Relaxed structures: BaSrZnP2

Films of BaSrZnP2 with (100) faces were cut to different thicknesses. Each has the bulk's composition, and bare surfaces. Indices refer to the conventional cell of the ordered crystal (Cmc21). The in-plane lattice was held at the bulk's, and all atoms relaxed.

The (100) surface of BaSrZnP2 (Cmc21), 4.2 Å film, relaxed in r2SCAN (VASP):
20
Lattice="7.5118 0 0 0 16.7134 0 0 0 15.1239" pbc="T T F"
Sr 1.071 6.794 4.408
Sr 4.827 9.92 4.408
P 3.626 7.504 5.47
P 7.382 9.209 5.47
Zn 5.953 7.294 5.957
Zn 2.197 9.419 5.957
P 6.912 5.158 6.074
P 3.156 11.555 6.074
Ba 3.957 4.495 6.371
Ba 0.201 12.218 6.371
Ba 0.201 3.861 8.753
Ba 3.957 12.852 8.753
P 3.156 3.198 9.05
P 6.912 13.515 9.05
Zn 2.197 1.062 9.167
Zn 5.953 15.651 9.167
P 7.382 0.853 9.654
P 3.626 15.861 9.654
Sr 4.827 1.563 10.716
Sr 1.071 15.15 10.716

The (100) surface of BaSrZnP2 (Cmc21), 4.2 Å film, relaxed in PBEsol (GPAW):
20
Lattice="7.4082 0 0 0 16.5172 0 0 0 15.1239" pbc="T T F"
Sr 1.057 6.742 4.462
Sr 4.761 9.775 4.462
P 3.567 7.408 5.579
P 7.271 9.109 5.579
Zn 5.877 7.189 6.041
Zn 2.173 9.328 6.041
P 6.832 5.055 6.071
P 3.128 11.462 6.071
Ba 3.889 4.406 6.353
Ba 0.185 12.112 6.353
Ba 0.185 3.853 8.771
Ba 3.889 12.664 8.771
Zn 2.173 1.069 9.083
P 3.128 3.203 9.053
P 6.832 13.314 9.053
Zn 5.877 15.448 9.083
P 7.271 0.851 9.544
P 3.567 15.666 9.544
Sr 4.761 1.517 10.662
Sr 1.057 15.001 10.662

The (100) surface of BaSrZnP2 (Cmc21), 6.4 Å film, relaxed in r2SCAN (VASP):
30
Lattice="7.5118 0 0 0 16.7134 0 0 0 17.2478" pbc="T T F"
Zn 7.05 0.01 5.553
Zn 3.294 16.704 5.553
P 1.402 1.218 5.904
P 5.158 15.495 5.904
Ba 3.401 3.964 6.325
Ba 7.157 12.749 6.325
P 5.681 6.061 6.477
P 1.925 10.653 6.477
Sr 0.304 8.072 6.755
Sr 4.06 8.641 6.755
Sr 2.509 0.141 8.624
P 4.599 2.395 8.624
Ba 7.217 4.157 8.624
Zn 4.724 6.161 8.624
P 2.321 6.569 8.624
P 6.077 10.145 8.624
Zn 0.968 10.553 8.624
Ba 3.461 12.556 8.624
P 0.843 14.319 8.624
Sr 6.265 16.573 8.624
Sr 0.304 8.072 10.492
Sr 4.06 8.641 10.492
P 5.681 6.061 10.771
P 1.925 10.653 10.771
Ba 3.401 3.964 10.923
Ba 7.157 12.749 10.923
P 1.402 1.218 11.343
P 5.158 15.495 11.343
Zn 7.05 0.01 11.694
Zn 3.294 16.704 11.694

The (100) surface of BaSrZnP2 (Cmc21), 6.4 Å film, relaxed in PBEsol (GPAW):
30
Lattice="7.4082 0 0 0 16.5172 0 0 0 17.2478" pbc="T T F"
Zn 3.222 0.017 5.6
Zn 6.926 16.5 5.6
P 1.337 1.258 5.962
P 5.041 15.26 5.962
Ba 3.315 3.968 6.352
Ba 7.019 12.549 6.352
P 5.649 5.968 6.476
P 1.945 10.549 6.476
Sr 0.336 7.983 6.777
Sr 4.04 8.534 6.777
Sr 2.451 0.138 8.624
P 4.5 2.391 8.624
Ba 7.149 4.053 8.624
Zn 4.716 6.064 8.624
P 2.318 6.484 8.624
P 6.022 10.033 8.624
Zn 1.012 10.453 8.624
Ba 3.445 12.464 8.624
P 0.796 14.127 8.624
Sr 6.155 16.379 8.624
Sr 0.336 7.983 10.471
Sr 4.04 8.534 10.471
P 5.649 5.968 10.772
P 1.945 10.549 10.772
Ba 3.315 3.968 10.896
Ba 7.019 12.549 10.896
P 1.337 1.258 11.286
P 5.041 15.26 11.286
Zn 3.222 0.017 11.647
Zn 6.926 16.5 11.647

The (100) surface of BaSrZnP2 (Cmc21), 8.5 Å film, relaxed in r2SCAN (VASP):
40
Lattice="7.5118 0 0 0 16.7134 0 0 0 19.3716" pbc="T T F"
Ba 4.049 4.373 6.383
P 6.768 5.954 6.368
P 3.012 10.759 6.368
Ba 0.293 12.34 6.383
Sr 1.423 8.002 6.471
Sr 5.179 8.711 6.471
P 7.309 0.903 6.771
P 3.553 15.81 6.771
Zn 2.175 0.956 6.851
Zn 5.93 15.758 6.851
P 3.568 6.907 8.271
P 7.323 9.806 8.271
Ba 0.099 3.508 8.401
Ba 3.854 13.205 8.401
Zn 5.904 6.347 8.502
Zn 2.148 10.367 8.502
P 2.974 2.605 8.699
P 6.73 14.109 8.699
Sr 5.016 0.607 9.135
Sr 1.26 16.106 9.135
Sr 1.26 7.749 10.236
Sr 5.016 8.964 10.236
P 6.73 5.752 10.673
P 2.974 10.961 10.673
Zn 2.148 2.01 10.87
Zn 5.904 14.704 10.87
Ba 3.854 4.848 10.971
Ba 0.099 11.865 10.971
P 7.323 1.45 11.101
P 3.568 15.264 11.101
Zn 5.93 7.401 12.52
Zn 2.175 9.312 12.52
P 3.553 7.453 12.601
P 7.309 9.26 12.601
Sr 5.179 0.354 12.9
Sr 1.423 16.359 12.9
P 3.012 2.402 13.003
Ba 0.293 3.983 12.988
Ba 4.049 12.73 12.988
P 6.768 14.311 13.003

The (100) surface of BaSrZnP2 (Cmc21), 8.5 Å film, relaxed in PBEsol (GPAW):
40
Lattice="7.4082 0 0 0 16.5172 0 0 0 19.3716" pbc="T T F"
Ba 3.967 4.363 6.411
P 6.686 5.881 6.391
P 2.982 10.636 6.391
Ba 0.263 12.154 6.411
Sr 1.414 7.911 6.489
Sr 5.118 8.606 6.489
P 7.19 0.898 6.804
P 3.486 15.619 6.804
Zn 2.157 0.999 6.9
Zn 5.861 15.519 6.9
P 3.519 6.855 8.297
P 7.223 9.662 8.297
Ba 0.074 3.467 8.421
Ba 3.778 13.05 8.421
Zn 5.849 6.308 8.528
Zn 2.145 10.209 8.528
P 2.938 2.609 8.691
P 6.642 13.908 8.691
Sr 4.946 0.619 9.122
Sr 1.241 15.899 9.122
Sr 1.241 7.64 10.249
Sr 4.946 8.877 10.249
P 6.642 5.649 10.681
P 2.938 10.868 10.681
Zn 2.145 1.95 10.844
Zn 5.849 14.567 10.844
Ba 3.778 4.791 10.951
Ba 0.074 11.726 10.951
P 7.223 1.403 11.075
P 3.519 15.114 11.075
Zn 5.861 7.26 12.471
Zn 2.157 9.257 12.471
P 3.486 7.36 12.567
P 7.19 9.157 12.567
Sr 5.118 0.348 12.883
Sr 1.414 16.169 12.883
P 2.982 2.378 12.981
Ba 0.263 3.896 12.96
Ba 3.967 12.622 12.96
P 6.686 14.139 12.981
